Relaxed surfaces of ZnTi3Pt2 (P-3m1)

Miller indices refer to the conventional cell with roughly a = 4.4 Å, c = 5.4 Å. A slab's termination, or an adsorbate's site, needn't be the most stable one. Unless it was free, the lattice is the bulk crystal's, which may come from another functional.

A (11-20) slab (20 Pt, 30 Ti and 10 Zn atoms), relaxed in r2SCAN with the first 12 atoms held:
60
Lattice="7.6897 0 0 -0.0412 11.0031 0 0 0 23.5798" pbc="T T F"
Zn 0 0 11.79
Pt 5.12 1.274 11.79
Ti 2.559 1.517 11.79
Ti -0.01 2.751 11.79
Ti 5.11 3.984 11.79
Pt 2.549 4.227 11.79
Zn -0.021 5.502 11.79
Pt 5.099 6.776 11.79
Ti 2.538 7.019 11.79
Ti -0.031 8.252 11.79
Ti 5.09 9.486 11.79
Pt 2.529 9.729 11.79
Ti 2.614 0.911 7.249
Ti 5.055 4.591 7.249
Ti 2.593 6.412 7.249
Ti 5.035 10.093 7.249
Zn 0 0 7.33
Zn -0.021 5.502 7.33
Ti -0.01 2.751 7.378
Ti -0.031 8.252 7.378
Pt 5.112 1.686 7.564
Pt 2.557 3.816 7.564
Pt 5.091 7.187 7.564
Pt 2.537 9.318 7.564
Pt 1.365 1.476 9.376
Pt 6.304 4.026 9.376
Pt 1.345 6.977 9.376
Pt 6.283 9.527 9.376
Ti 3.835 2.751 9.52
Ti 3.814 8.252 9.52
Ti 6.459 1.098 9.611
Ti 1.21 4.404 9.611
Ti 6.439 6.6 9.611
Ti 1.189 9.905 9.611
Zn 3.845 0 9.679
Zn 3.824 5.502 9.679
Zn 3.845 0 13.9
Zn 3.824 5.502 13.9
Ti 6.459 1.098 13.969
Ti 1.21 4.404 13.969
Ti 6.439 6.6 13.969
Ti 1.189 9.905 13.969
Ti 3.835 2.751 14.06
Ti 3.814 8.252 14.06
Pt 1.365 1.476 14.203
Pt 6.304 4.026 14.203
Pt 1.345 6.977 14.203
Pt 6.283 9.527 14.203
Pt 5.112 1.686 16.015
Pt 2.557 3.816 16.015
Pt 5.091 7.187 16.015
Pt 2.537 9.318 16.015
Ti -0.01 2.751 16.202
Ti -0.031 8.252 16.202
Zn 0 0 16.25
Ti 2.614 0.911 16.33
Ti 5.055 4.591 16.33
Zn -0.021 5.502 16.25
Ti 2.593 6.412 16.33
Ti 5.035 10.093 16.33
